Relaxed structures from a DFT study of Cu at the coincidence interface of Ru(0001) with Ti(0001)

They can include metastable forms and reference structures, such as a clean host or a free molecule. Learned potentials proposed many of the starting structures, and made any amorphous part.

A periodic cell (CuRu95Ti52), relaxed in r2SCAN with the first 29 atoms held:
148
Lattice="10.8168 0 0 -5.4084 9.3676 0 -5.4084 3.1225 21.8611" pbc="T T T"
Ti -4.581 6.018 18.827
Ti 5.49 3.174 18.908
Ti -2.504 3.744 18.884
Ti 0.239 4.628 18.886
Ti 3.228 5.356 18.884
Ti -1.746 6.794 18.908
Ti 1.175 7.486 18.897
Ti -6.671 8.085 18.908
Ti -3.651 8.953 18.884
Ti -0.779 9.666 18.897
Ti -8.731 10.269 18.897
Ti -5.787 10.888 18.886
Ti -2.787 11.906 18.886
Ru 3.575 4.398 21.034
Ru -4.574 4.484 21.018
Ru -1.848 4.523 21.034
Ru -5.912 6.779 21.018
Ru -3.257 6.791 21.018
Ru -0.455 6.775 21.002
Ru 2.245 6.794 21.012
Ru -4.653 9.132 21.034
Ru -1.913 9.085 21.012
Ru 0.827 9.14 21.046
Ru -7.3 9.213 21.002
Ru -0.58 11.433 21.002
Ru -8.667 11.541 21.012
Ru 0.93 4.431 21.095
Ru -3.303 11.407 21.095
Ru -5.962 11.584 21.095
Ru -0.515 2.109 1.32
Ru 2.191 2.114 1.32
Ru 4.915 2.115 1.337
Ru 7.622 2.121 1.347
Ru 3.555 4.438 1.31
Ru -1.858 4.477 1.308
Ru 0.836 4.457 1.322
Ru 6.263 4.453 1.316
Ru -3.227 6.814 1.308
Ru -0.527 6.814 1.343
Ru 4.882 6.782 1.308
Ru -4.594 9.136 1.312
Ru 3.532 9.118 1.343
Ru -1.886 9.154 1.35
Ru 2.187 6.772 1.351
Ru 0.837 9.138 1.365
Ru 0.845 1.33 3.436
Ru 3.544 1.338 3.439
Ru 8.968 1.327 3.438
Ru -0.503 3.671 3.432
Ru 2.196 3.672 3.433
Ru 4.904 3.676 3.426
Ru 7.617 3.679 3.428
Ru -1.863 6.016 3.433
Ru 0.84 6.008 3.444
Ru 3.55 6.004 3.442
Ru 6.254 6.018 3.432
Ru -3.223 8.362 3.435
Ru 4.901 8.353 3.43
Ru 6.259 1.337 3.458
Ru 2.2 8.347 3.46
Ru -0.519 8.359 3.46
Ru -0.498 2.111 5.595
Ru 2.206 2.114 5.598
Ru 4.898 2.101 5.583
Ru 7.614 2.098 5.587
Ru -1.837 4.445 5.572
Ru 0.857 4.449 5.597
Ru 6.258 4.447 5.56
Ru 3.547 4.455 5.581
Ru -3.191 6.798 5.568
Ru -0.49 6.789 5.595
Ru 2.211 6.796 5.604
Ru 4.904 6.805 5.568
Ru -4.551 9.14 5.596
Ru -1.85 9.137 5.603
Ru 0.851 9.139 5.593
Ru 3.559 9.144 5.599
Ru -3.204 3.667 7.629
Ru 4.896 3.665 7.645
Ru -4.549 6.016 7.626
Ru -1.858 1.342 7.713
Ru 0.862 1.327 7.71
Ru 3.561 1.313 7.72
Ru 6.245 1.335 7.72
Ru -0.484 3.67 7.707
Ru 2.228 3.681 7.713
Ru -1.825 5.991 7.684
Ru 0.883 6.013 7.712
Ru 3.584 6.027 7.706
Ru -3.189 8.331 7.694
Ru -0.49 8.338 7.717
Ru -5.9 8.368 7.696
Ru 2.215 8.368 7.72
Cu 6.22 4.452 9.633
Ru -1.882 4.359 9.835
Ru -3.163 6.673 9.818
Ru 5.024 6.848 9.834
Ru 0.848 9.133 9.843
Ru -0.46 2.104 9.871
Ru 2.194 2.13 9.867
Ru 4.855 2.14 9.891
Ru 7.548 2.139 9.879
Ru 0.879 4.421 9.878
Ru 3.567 4.507 9.9
Ru -0.45 6.738 9.867
Ru 2.271 6.843 9.884
Ru -1.84 9.065 9.89
Ru -4.486 9.156 9.867
Ru 3.597 9.185 9.88
Ti -2.108 2.179 11.993
Ti 3.683 3.562 12.046
Ti -4.165 4.341 11.98
Ti -1.363 5.201 11.978
Ti 1.494 5.771 11.973
Ti 4.319 6.445 12.009
Ti -3.486 7.395 11.992
Ti -0.513 8.019 11.989
Ti 2.356 8.662 11.985
Ti -5.579 9.355 12.007
Ti -2.563 10.198 11.983
Ti 0.403 10.816 11.996
Ti 0.717 2.904 12.051
Ti -4.648 6.024 14.238
Ti 2.423 2.442 14.333
Ti 5.362 3.17 14.27
Ti -2.558 3.86 14.277
Ti 0.321 4.597 14.312
Ti 3.208 5.308 14.315
Ti -1.746 6.766 14.282
Ti 1.175 7.469 14.273
Ti -6.731 8.191 14.288
Ti -3.807 8.96 14.307
Ti -0.907 9.651 14.288
Ti 2.013 10.349 14.294
Ti -5.892 11.059 14.332
Ti 0.796 2.909 16.629
Ti 3.762 3.636 16.583
Ti -4.17 4.34 16.573
Ti -1.322 5.097 16.574
Ti 1.611 5.776 16.602
Ti -6.288 6.488 16.558
Ti -3.373 7.253 16.557
Ti -0.458 7.953 16.605
Ti 2.464 8.653 16.609
Ti -5.457 9.344 16.585
Ti -2.537 10.124 16.606
Ti 0.385 10.845 16.605
Ti -7.511 11.553 16.599

A periodic cell (CuRu95Ti52), relaxed in r2SCAN with the first 29 atoms held:
148
Lattice="10.8168 0 0 -5.4084 9.3676 0 -5.4084 3.1225 21.8611" pbc="T T T"
Ti -4.581 6.018 18.827
Ti 5.49 3.174 18.908
Ti -2.504 3.744 18.884
Ti 0.239 4.628 18.886
Ti 3.228 5.356 18.884
Ti -1.746 6.794 18.908
Ti 1.175 7.486 18.897
Ti -6.671 8.085 18.908
Ti -3.651 8.953 18.884
Ti -0.779 9.666 18.897
Ti -8.731 10.269 18.897
Ti -5.787 10.888 18.886
Ti -2.787 11.906 18.886
Ru 3.575 4.398 21.034
Ru -4.574 4.484 21.018
Ru -1.848 4.523 21.034
Ru -5.912 6.779 21.018
Ru -3.257 6.791 21.018
Ru -0.455 6.775 21.002
Ru 2.245 6.794 21.012
Ru -4.653 9.132 21.034
Ru -1.913 9.085 21.012
Ru 0.827 9.14 21.046
Ru -7.3 9.213 21.002
Ru -0.58 11.433 21.002
Ru -8.667 11.541 21.012
Ru 0.93 4.431 21.095
Ru -3.303 11.407 21.095
Ru -5.962 11.584 21.095
Ru -0.522 2.105 1.33
Ru 2.184 2.108 1.321
Ru 4.907 2.11 1.342
Ru 7.615 2.117 1.347
Ru 3.547 4.432 1.313
Ru 6.257 4.448 1.309
Ru -1.866 4.471 1.31
Ru 0.828 4.452 1.321
Ru -3.234 6.807 1.312
Ru -0.534 6.81 1.342
Ru 2.179 6.766 1.35
Ru 4.876 6.777 1.311
Ru -4.602 9.13 1.31
Ru -1.894 9.148 1.349
Ru 3.525 9.114 1.34
Ru 0.829 9.134 1.363
Ru 0.833 1.32 3.435
Ru 3.533 1.33 3.438
Ru 8.952 1.319 3.439
Ru -0.52 3.664 3.434
Ru 2.184 3.662 3.442
Ru 4.892 3.668 3.433
Ru 7.602 3.671 3.441
Ru -1.877 6.006 3.429
Ru 0.827 5.999 3.44
Ru 3.538 5.994 3.439
Ru 6.242 6.005 3.439
Ru -3.235 8.349 3.433
Ru 4.889 8.342 3.437
Ru 6.247 1.33 3.454
Ru -0.53 8.349 3.458
Ru 2.187 8.337 3.454
Ru -0.517 2.095 5.592
Ru 2.187 2.096 5.589
Ru 4.881 2.086 5.592
Ru 7.591 2.093 5.59
Ru -1.864 4.432 5.588
Ru 0.834 4.438 5.589
Ru 3.525 4.437 5.587
Ru 6.243 4.428 5.57
Ru -3.206 6.778 5.577
Ru -0.505 6.775 5.597
Ru 2.184 6.787 5.599
Ru 4.891 6.791 5.574
Ru -4.566 9.125 5.584
Ru -1.869 9.121 5.599
Ru 0.836 9.125 5.593
Ru 3.538 9.13 5.587
Ru -1.878 1.334 7.699
Ru 0.833 1.308 7.696
Ru 3.531 1.288 7.709
Ru 6.227 1.32 7.71
Ru -3.234 3.642 7.697
Ru -0.509 3.64 7.691
Ru 4.867 3.643 7.669
Ru 2.182 3.658 7.715
Ru -4.564 5.988 7.659
Ru -1.84 5.978 7.683
Ru 0.864 5.997 7.711
Ru 3.551 6.015 7.681
Ru -3.208 8.312 7.687
Ru -0.509 8.322 7.722
Ru -5.916 8.361 7.686
Ru 2.199 8.356 7.71
Cu -0.485 2.059 9.841
Ru 6.147 4.435 9.773
Ru 3.503 4.497 9.844
Ru -3.17 6.635 9.826
Ru 4.992 6.826 9.785
Ru 0.834 9.125 9.837
Ru 2.172 2.097 9.868
Ru 4.806 2.096 9.869
Ru 7.541 2.095 9.921
Ru -1.868 4.339 9.866
Ru 0.82 4.406 9.91
Ru -0.473 6.723 9.871
Ru 2.256 6.841 9.883
Ru -1.854 9.046 9.884
Ru -4.486 9.096 9.862
Ru 3.588 9.167 9.881
Ti -2.073 2.239 12
Ti 0.839 2.983 12.011
Ti 3.811 3.611 12.011
Ti -4.031 4.405 12.009
Ti -1.287 5.235 11.994
Ti 1.554 5.809 11.971
Ti 4.398 6.478 11.997
Ti -3.399 7.458 12
Ti -0.447 8.064 11.981
Ti 2.415 8.715 11.979
Ti -5.511 9.444 11.974
Ti -2.499 10.242 11.982
Ti 0.464 10.861 11.998
Ti 2.478 2.48 14.319
Ti 5.407 3.195 14.282
Ti -2.487 3.89 14.313
Ti 0.369 4.632 14.324
Ti 3.265 5.334 14.298
Ti -4.597 6.073 14.262
Ti -1.697 6.802 14.28
Ti 1.227 7.507 14.274
Ti -6.672 8.233 14.275
Ti -3.76 8.996 14.308
Ti -0.857 9.684 14.277
Ti 2.073 10.387 14.302
Ti -5.833 11.103 14.28
Ti 0.814 2.915 16.621
Ti 3.779 3.657 16.579
Ti -4.148 4.352 16.565
Ti -1.298 5.124 16.582
Ti 1.641 5.791 16.6
Ti -6.27 6.508 16.555
Ti -3.347 7.272 16.562
Ti -0.437 7.968 16.605
Ti 2.489 8.664 16.607
Ti -5.44 9.367 16.574
Ti -2.508 10.144 16.605
Ti 0.409 10.856 16.607
Ti -7.473 11.563 16.599

A periodic cell (CuRu95Ti52), relaxed in r2SCAN with the first 29 atoms held:
148
Lattice="10.8168 0 0 -5.4084 9.3676 0 -5.4084 3.1225 21.8611" pbc="T T T"
Ti -4.581 6.018 18.827
Ti 5.49 3.174 18.908
Ti -2.504 3.744 18.884
Ti 0.239 4.628 18.886
Ti 3.228 5.356 18.884
Ti -1.746 6.794 18.908
Ti 1.175 7.486 18.897
Ti -6.671 8.085 18.908
Ti -3.651 8.953 18.884
Ti -0.779 9.666 18.897
Ti -8.731 10.269 18.897
Ti -5.787 10.888 18.886
Ti -2.787 11.906 18.886
Ru 3.575 4.398 21.034
Ru -4.574 4.484 21.018
Ru -1.848 4.523 21.034
Ru -5.912 6.779 21.018
Ru -3.257 6.791 21.018
Ru -0.455 6.775 21.002
Ru 2.245 6.794 21.012
Ru -4.653 9.132 21.034
Ru -1.913 9.085 21.012
Ru 0.827 9.14 21.046
Ru -7.3 9.213 21.002
Ru -0.58 11.433 21.002
Ru -8.667 11.541 21.012
Ru 0.93 4.431 21.095
Ru -3.303 11.407 21.095
Ru -5.962 11.584 21.095
Ru -0.525 2.112 1.322
Ru 2.183 2.115 1.322
Ru 4.906 2.118 1.34
Ru 7.612 2.124 1.347
Ru 3.546 4.439 1.312
Ru -1.868 4.478 1.312
Ru 0.826 4.459 1.323
Ru 6.254 4.456 1.308
Ru -3.237 6.815 1.309
Ru -0.537 6.816 1.34
Ru 2.177 6.774 1.346
Ru 4.875 6.784 1.309
Ru -4.603 9.138 1.312
Ru 3.524 9.121 1.34
Ru -1.895 9.156 1.346
Ru 0.828 9.141 1.37
Ru 0.828 1.335 3.437
Ru 3.529 1.343 3.446
Ru 8.951 1.334 3.446
Ru -0.523 3.676 3.437
Ru 2.181 3.675 3.437
Ru 4.888 3.682 3.429
Ru 7.599 3.684 3.433
Ru -1.881 6.018 3.429
Ru 0.823 6.011 3.446
Ru 3.534 6.006 3.433
Ru 6.237 6.018 3.437
Ru -3.239 8.365 3.433
Ru 4.887 8.355 3.429
Ru 6.243 1.343 3.454
Ru -0.535 8.361 3.453
Ru 2.185 8.35 3.454
Ru -0.525 2.114 5.597
Ru 2.184 2.113 5.597
Ru 4.877 2.111 5.589
Ru 7.587 2.11 5.594
Ru -1.872 4.448 5.588
Ru 6.232 4.449 5.572
Ru 0.831 4.46 5.596
Ru 3.525 4.459 5.587
Ru -3.215 6.798 5.573
Ru -0.513 6.793 5.589
Ru 2.181 6.804 5.594
Ru 4.883 6.809 5.573
Ru -4.572 9.147 5.588
Ru -1.869 9.14 5.594
Ru 0.83 9.141 5.584
Ru 3.535 9.151 5.589
Ru -1.893 1.346 7.726
Ru 0.832 1.331 7.703
Ru 3.534 1.312 7.725
Ru 6.215 1.322 7.695
Ru -3.247 3.672 7.68
Ru -0.525 3.678 7.703
Ru 2.185 3.68 7.703
Ru 4.862 3.671 7.677
Ru -4.577 6.018 7.661
Ru -1.856 6 7.676
Ru 0.851 6.028 7.724
Ru 3.542 6.039 7.68
Ru -3.212 8.344 7.68
Ru -0.499 8.346 7.694
Ru -5.923 8.385 7.677
Ru 2.183 8.387 7.696
Ru -1.91 4.381 9.85
Ru 6.138 4.484 9.793
Ru -3.195 6.698 9.793
Ru 4.964 6.874 9.793
Cu 0.83 9.142 9.848
Ru -0.492 2.124 9.866
Ru 2.161 2.137 9.866
Ru 4.823 2.133 9.891
Ru 7.52 2.138 9.881
Ru 0.824 4.427 9.867
Ru 3.489 4.528 9.85
Ru -0.501 6.736 9.89
Ru 2.24 6.851 9.881
Ru -4.493 9.145 9.851
Ru -1.857 9.068 9.882
Ru 3.583 9.189 9.893
Ti -2.008 2.118 11.963
Ti 3.851 3.553 12
Ti -3.995 4.277 12
Ti -1.25 5.186 11.997
Ti 1.57 5.745 11.96
Ti 4.432 6.388 11.996
Ti -3.367 7.398 11.999
Ti -0.449 8.01 11.987
Ti 2.444 8.606 11.986
Ti -5.523 9.324 12
Ti -2.487 10.198 11.964
Ti 0.484 10.811 11.987
Ti 0.83 2.899 12.071
Ti 2.513 2.437 14.327
Ti 5.418 3.142 14.29
Ti -2.46 3.822 14.298
Ti 0.384 4.59 14.328
Ti 3.273 5.282 14.296
Ti -4.583 6.019 14.255
Ti -1.684 6.749 14.288
Ti 1.235 7.452 14.275
Ti -6.663 8.163 14.289
Ti -3.739 8.954 14.298
Ti -0.84 9.634 14.276
Ti 2.088 10.341 14.275
Ti -5.823 11.036 14.328
Ti 0.828 2.897 16.628
Ti 3.787 3.633 16.582
Ti -4.134 4.332 16.559
Ti -1.291 5.091 16.581
Ti 1.65 5.771 16.598
Ti -6.263 6.473 16.558
Ti -3.344 7.248 16.558
Ti -0.431 7.944 16.605
Ti 2.492 8.65 16.604
Ti -5.423 9.332 16.582
Ti -2.502 10.118 16.599
Ti 0.42 10.827 16.605
Ti -7.481 11.538 16.599

A periodic cell (CuRu95Ti52), relaxed in r2SCAN with the first 29 atoms held:
148
Lattice="10.8168 0 0 -5.4084 9.3676 0 -5.4084 3.1225 21.8611" pbc="T T T"
Ti -4.581 6.018 18.827
Ti 5.49 3.174 18.908
Ti -2.504 3.744 18.884
Ti 0.239 4.628 18.886
Ti 3.228 5.356 18.884
Ti -1.746 6.794 18.908
Ti 1.175 7.486 18.897
Ti -6.671 8.085 18.908
Ti -3.651 8.953 18.884
Ti -0.779 9.666 18.897
Ti -8.731 10.269 18.897
Ti -5.787 10.888 18.886
Ti -2.787 11.906 18.886
Ru 3.575 4.398 21.034
Ru -4.574 4.484 21.018
Ru -1.848 4.523 21.034
Ru -5.912 6.779 21.018
Ru -3.257 6.791 21.018
Ru -0.455 6.775 21.002
Ru 2.245 6.794 21.012
Ru -4.653 9.132 21.034
Ru -1.913 9.085 21.012
Ru 0.827 9.14 21.046
Ru -7.3 9.213 21.002
Ru -0.58 11.433 21.002
Ru -8.667 11.541 21.012
Ru 0.93 4.431 21.095
Ru -3.303 11.407 21.095
Ru -5.962 11.584 21.095
Ru -0.524 2.109 1.319
Ru 2.184 2.112 1.321
Ru 4.906 2.114 1.344
Ru 7.613 2.12 1.349
Ru 3.547 4.436 1.313
Ru -1.867 4.474 1.312
Ru 0.827 4.456 1.321
Ru 6.255 4.453 1.31
Ru -3.236 6.812 1.308
Ru -0.535 6.813 1.341
Ru 2.178 6.771 1.349
Ru 4.876 6.78 1.307
Ru -4.601 9.135 1.321
Ru 3.525 9.118 1.341
Ru -1.895 9.153 1.348
Ru 0.829 9.139 1.364
Ru 0.829 1.329 3.432
Ru 3.531 1.337 3.447
Ru 8.951 1.329 3.445
Ru -0.522 3.672 3.434
Ru 2.183 3.67 3.434
Ru 4.89 3.675 3.433
Ru 7.601 3.678 3.436
Ru -1.877 6.012 3.428
Ru 0.824 6.006 3.44
Ru 3.536 6 3.436
Ru 6.239 6.012 3.441
Ru 4.887 8.349 3.428
Ru -3.236 8.358 3.434
Ru 6.244 1.336 3.459
Ru 2.185 8.346 3.454
Ru -0.531 8.357 3.456
Ru -0.519 2.109 5.59
Ru 2.181 2.107 5.593
Ru 4.874 2.096 5.598
Ru 7.593 2.1 5.598
Ru -1.866 4.442 5.591
Ru 0.834 4.448 5.594
Ru 3.525 4.45 5.587
Ru 6.235 4.444 5.571
Ru -3.212 6.786 5.567
Ru -0.51 6.788 5.595
Ru 2.184 6.798 5.6
Ru 4.888 6.796 5.566
Ru -4.569 9.139 5.585
Ru -1.867 9.132 5.593
Ru 0.832 9.132 5.592
Ru 3.534 9.145 5.587
Ru -1.882 1.336 7.73
Ru 0.834 1.315 7.694
Ru 3.518 1.301 7.727
Ru 6.223 1.325 7.716
Ru -3.244 3.665 7.681
Ru -0.516 3.669 7.704
Ru 2.186 3.668 7.707
Ru 4.868 3.658 7.674
Ru -4.566 6.008 7.671
Ru -1.853 5.997 7.682
Ru 0.86 6.013 7.716
Ru 3.547 6.028 7.68
Ru -3.21 8.329 7.676
Ru -0.514 8.338 7.72
Ru -5.92 8.38 7.651
Ru 2.196 8.368 7.713
Ru -1.894 4.369 9.846
Ru 3.499 4.511 9.845
Ru 6.148 4.459 9.785
Ru -3.172 6.668 9.829
Ru 4.974 6.874 9.779
Cu -4.461 9.126 9.785
Ru 0.833 9.133 9.844
Ru -0.501 2.127 9.865
Ru 2.153 2.135 9.896
Ru 4.816 2.109 9.875
Ru 7.522 2.131 9.884
Ru 0.83 4.423 9.878
Ru -0.479 6.73 9.873
Ru 2.255 6.85 9.885
Ru -1.839 9.059 9.897
Ru 3.625 9.18 9.91
Ti -2.009 2.157 11.983
Ti 3.837 3.593 12.005
Ti -3.999 4.337 12.005
Ti -1.259 5.206 11.996
Ti 1.578 5.769 11.975
Ti 4.445 6.455 11.983
Ti -3.369 7.405 12.006
Ti -0.437 8.028 11.99
Ti 2.42 8.654 11.982
Ti -5.547 9.398 12.003
Ti -2.485 10.222 11.956
Ti 0.475 10.827 11.993
Ti 0.818 2.913 12.074
Ti 2.511 2.463 14.324
Ti 5.414 3.166 14.287
Ti -2.465 3.848 14.304
Ti 0.383 4.614 14.326
Ti 3.278 5.312 14.296
Ti -4.591 6.036 14.262
Ti -1.69 6.773 14.286
Ti 1.229 7.476 14.28
Ti -6.661 8.194 14.277
Ti -3.765 8.98 14.252
Ti -0.852 9.65 14.275
Ti 2.083 10.364 14.281
Ti -5.824 11.057 14.329
Ti 0.824 2.914 16.629
Ti 3.786 3.644 16.58
Ti -4.138 4.34 16.56
Ti -1.292 5.104 16.58
Ti 1.649 5.779 16.601
Ti -6.269 6.488 16.558
Ti -3.346 7.27 16.552
Ti -0.431 7.954 16.609
Ti 2.496 8.662 16.606
Ti -5.42 9.339 16.595
Ti -2.516 10.123 16.593
Ti 0.413 10.838 16.605
Ti -7.483 11.549 16.604

A periodic cell (CuRu95Ti52), relaxed in r2SCAN with the first 29 atoms held:
148
Lattice="10.8168 0 0 -5.4084 9.3676 0 -5.4084 3.1225 21.8611" pbc="T T T"
Ti -4.581 6.018 18.827
Ti 5.49 3.174 18.908
Ti -2.504 3.744 18.884
Ti 0.239 4.628 18.886
Ti 3.228 5.356 18.884
Ti -1.746 6.794 18.908
Ti 1.175 7.486 18.897
Ti -6.671 8.085 18.908
Ti -3.651 8.953 18.884
Ti -0.779 9.666 18.897
Ti -8.731 10.269 18.897
Ti -5.787 10.888 18.886
Ti -2.787 11.906 18.886
Ru 3.575 4.398 21.034
Ru -4.574 4.484 21.018
Ru -1.848 4.523 21.034
Ru -5.912 6.779 21.018
Ru -3.257 6.791 21.018
Ru -0.455 6.775 21.002
Ru 2.245 6.794 21.012
Ru -4.653 9.132 21.034
Ru -1.913 9.085 21.012
Ru 0.827 9.14 21.046
Ru -7.3 9.213 21.002
Ru -0.58 11.433 21.002
Ru -8.667 11.541 21.012
Ru 0.93 4.431 21.095
Ru -3.303 11.407 21.095
Ru -5.962 11.584 21.095
Ru -0.525 2.114 1.319
Ru 2.181 2.116 1.323
Ru 4.904 2.119 1.343
Ru 7.611 2.126 1.347
Ru 3.545 4.44 1.313
Ru -1.87 4.481 1.31
Ru 0.825 4.46 1.322
Ru 6.252 4.457 1.31
Ru -3.237 6.817 1.308
Ru -0.537 6.818 1.341
Ru 2.177 6.775 1.348
Ru 4.873 6.785 1.307
Ru -4.604 9.139 1.311
Ru 3.523 9.124 1.349
Ru -1.897 9.158 1.35
Ru 0.827 9.144 1.362
Ru 0.826 1.338 3.442
Ru 3.527 1.345 3.442
Ru 8.948 1.337 3.437
Ru -0.524 3.679 3.432
Ru 2.178 3.678 3.438
Ru 4.887 3.683 3.433
Ru 7.595 3.688 3.434
Ru -1.883 6.022 3.43
Ru 0.82 6.013 3.439
Ru 3.533 6.008 3.439
Ru 6.236 6.02 3.437
Ru -3.24 8.367 3.434
Ru 4.885 8.357 3.43
Ru 6.239 1.344 3.461
Ru -0.537 8.364 3.455
Ru 2.18 8.352 3.452
Ru -0.526 2.121 5.589
Ru 2.175 2.118 5.598
Ru 4.877 2.11 5.596
Ru 7.582 2.118 5.593
Ru -1.874 4.452 5.589
Ru 0.827 4.46 5.593
Ru 3.522 4.466 5.592
Ru 6.229 4.456 5.575
Ru -3.221 6.801 5.573
Ru -0.513 6.799 5.597
Ru 2.179 6.804 5.593
Ru 4.88 6.809 5.566
Ru -1.872 9.142 5.598
Ru 0.826 9.148 5.587
Ru -4.574 9.151 5.586
Ru 3.529 9.157 5.586
Ru 0.822 1.337 7.716
Ru 3.524 1.316 7.714
Ru 6.223 1.339 7.729
Ru -1.889 1.355 7.692
Ru -3.254 3.678 7.683
Ru -0.529 3.677 7.702
Ru 2.179 3.685 7.707
Ru 4.859 3.676 7.68
Ru -4.586 6.025 7.67
Ru -1.859 6.007 7.68
Ru 0.851 6.025 7.711
Ru 3.538 6.051 7.695
Ru -3.215 8.348 7.684
Ru -0.517 8.349 7.712
Ru -5.93 8.399 7.659
Ru 2.192 8.385 7.683
Ru -1.911 4.391 9.845
Ru 6.124 4.496 9.8
Ru -3.193 6.703 9.794
Ru 4.947 6.906 9.803
Ru 0.834 9.139 9.841
Cu 3.586 9.231 9.804
Ru -0.497 2.139 9.894
Ru 2.157 2.141 9.873
Ru 4.815 2.131 9.871
Ru 7.502 2.167 9.909
Ru 0.813 4.43 9.864
Ru 3.483 4.523 9.86
Ru -0.493 6.75 9.876
Ru 2.238 6.888 9.908
Ru -4.491 9.146 9.86
Ru -1.857 9.066 9.889
Ti -1.983 2.151 11.98
Ti 3.861 3.55 12.01
Ti -3.973 4.28 12.005
Ti -1.236 5.165 12.002
Ti 1.594 5.745 11.965
Ti 4.478 6.35 11.996
Ti -3.355 7.393 12.01
Ti -0.406 8.001 11.998
Ti 2.435 8.578 11.973
Ti -5.469 9.348 11.989
Ti -2.483 10.188 11.985
Ti 0.502 10.788 11.975
Ti 0.861 2.911 12.059
Ti 2.521 2.428 14.329
Ti 5.434 3.135 14.285
Ti -2.452 3.819 14.305
Ti 0.392 4.582 14.325
Ti 3.282 5.271 14.305
Ti -4.57 6.006 14.262
Ti -1.673 6.737 14.285
Ti 1.256 7.447 14.28
Ti -6.651 8.159 14.252
Ti -3.732 8.939 14.307
Ti -0.829 9.628 14.277
Ti 2.106 10.318 14.255
Ti -5.801 11.032 14.316
Ti 0.831 2.893 16.626
Ti 3.797 3.626 16.581
Ti -4.132 4.326 16.562
Ti -1.283 5.089 16.584
Ti 1.652 5.76 16.601
Ti -6.262 6.48 16.553
Ti -3.334 7.241 16.563
Ti -0.429 7.94 16.606
Ti 2.507 8.647 16.607
Ti -5.424 9.324 16.578
Ti -2.498 10.116 16.603
Ti 0.432 10.82 16.601
Ti -7.475 11.528 16.598

A periodic cell (CuRu95Ti52), relaxed in r2SCAN with the first 29 atoms held:
148
Lattice="10.8168 0 0 -5.4084 9.3676 0 -5.4084 3.1225 21.8611" pbc="T T T"
Ti -4.581 6.018 18.827
Ti 5.49 3.174 18.908
Ti -2.504 3.744 18.884
Ti 0.239 4.628 18.886
Ti 3.228 5.356 18.884
Ti -1.746 6.794 18.908
Ti 1.175 7.486 18.897
Ti -6.671 8.085 18.908
Ti -3.651 8.953 18.884
Ti -0.779 9.666 18.897
Ti -8.731 10.269 18.897
Ti -5.787 10.888 18.886
Ti -2.787 11.906 18.886
Ru 3.575 4.398 21.034
Ru -4.574 4.484 21.018
Ru -1.848 4.523 21.034
Ru -5.912 6.779 21.018
Ru -3.257 6.791 21.018
Ru -0.455 6.775 21.002
Ru 2.245 6.794 21.012
Ru -4.653 9.132 21.034
Ru -1.913 9.085 21.012
Ru 0.827 9.14 21.046
Ru -7.3 9.213 21.002
Ru -0.58 11.433 21.002
Ru -8.667 11.541 21.012
Ru 0.93 4.431 21.095
Ru -3.303 11.407 21.095
Ru -5.962 11.584 21.095
Ru -0.526 2.113 1.32
Ru 2.182 2.116 1.322
Ru 4.905 2.118 1.34
Ru 3.546 4.44 1.313
Ru -1.869 4.479 1.31
Ru 0.825 4.459 1.322
Ru 6.253 4.456 1.308
Ru -3.238 6.817 1.309
Ru -0.537 6.816 1.341
Ru 2.177 6.774 1.35
Ru 4.874 6.784 1.31
Ru -4.604 9.138 1.312
Ru 3.523 9.122 1.34
Ru -1.897 9.156 1.348
Ru 7.611 2.124 1.355
Ru 0.826 9.141 1.363
Ru 0.828 1.336 3.434
Ru 3.528 1.344 3.438
Ru 8.951 1.334 3.439
Ru -0.523 3.677 3.44
Ru 2.18 3.676 3.437
Ru 4.886 3.681 3.436
Ru 7.599 3.685 3.432
Ru -1.881 6.021 3.428
Ru 0.822 6.013 3.442
Ru 3.534 6.008 3.438
Ru 6.236 6.021 3.437
Ru -3.24 8.365 3.435
Ru 4.885 8.355 3.43
Ru 6.241 1.342 3.454
Ru -0.536 8.362 3.456
Ru 2.184 8.352 3.459
Ru -0.52 2.116 5.592
Ru 2.179 2.116 5.593
Ru 4.875 2.112 5.59
Ru 7.586 2.112 5.589
Ru -1.872 4.452 5.585
Ru 0.827 4.458 5.594
Ru 3.528 4.457 5.591
Ru 6.23 4.453 5.565
Ru -3.218 6.798 5.575
Ru -0.513 6.798 5.594
Ru 2.18 6.811 5.601
Ru 4.884 6.812 5.574
Ru -1.869 9.142 5.601
Ru 0.83 9.14 5.587
Ru -4.574 9.151 5.59
Ru 3.531 9.151 5.592
Ru 0.834 1.334 7.708
Ru 3.526 1.318 7.711
Ru 6.222 1.344 7.696
Ru -1.891 1.362 7.696
Ru -3.253 3.673 7.659
Ru -0.529 3.675 7.712
Ru 2.181 3.681 7.703
Ru 4.87 3.667 7.693
Ru -4.577 6.017 7.661
Ru -1.854 6.006 7.675
Ru 0.852 6.026 7.713
Ru 3.541 6.041 7.683
Ru -3.215 8.345 7.69
Ru -0.509 8.348 7.718
Ru -5.926 8.387 7.677
Ru 2.19 8.387 7.728
Cu 7.499 2.145 9.816
Ru 3.489 4.52 9.85
Ru 6.142 4.503 9.816
Ru -3.199 6.695 9.794
Ru 4.965 6.872 9.785
Ru -0.508 2.124 9.89
Ru 2.165 2.142 9.869
Ru 4.798 2.115 9.879
Ru -1.918 4.383 9.851
Ru 0.82 4.431 9.861
Ru -0.495 6.741 9.873
Ru 2.236 6.855 9.89
Ru -4.508 9.149 9.866
Ru -1.86 9.083 9.883
Ru 0.828 9.155 9.869
Ru 3.586 9.196 9.878
Ti -1.959 2.146 11.986
Ti 3.824 3.563 11.999
Ti -4.012 4.341 12.031
Ti -1.258 5.167 11.978
Ti 1.57 5.739 11.98
Ti 4.442 6.38 11.996
Ti -3.4 7.393 12.005
Ti -0.436 8.02 11.989
Ti 2.431 8.606 11.973
Ti -5.515 9.351 12.025
Ti -2.477 10.191 11.986
Ti 0.452 10.803 11.978
Ti 0.821 2.881 12.062
Ti 2.098 10.346 14.24
Ti 2.507 2.438 14.326
Ti 5.407 3.143 14.283
Ti -2.462 3.814 14.291
Ti 0.379 4.577 14.316
Ti 3.278 5.283 14.301
Ti -4.588 6.032 14.262
Ti -1.69 6.737 14.272
Ti 1.233 7.451 14.281
Ti -6.666 8.156 14.281
Ti -3.73 8.948 14.309
Ti -0.828 9.633 14.28
Ti -5.822 11.037 14.337
Ti 0.832 2.901 16.631
Ti 3.79 3.629 16.582
Ti -4.136 4.328 16.558
Ti -1.29 5.089 16.575
Ti 1.648 5.765 16.599
Ti -6.271 6.477 16.562
Ti -3.334 7.246 16.563
Ti -0.438 7.936 16.605
Ti 2.493 8.659 16.599
Ti -5.422 9.321 16.584
Ti -2.504 10.123 16.602
Ti 0.43 10.828 16.601
Ti -7.486 11.534 16.606
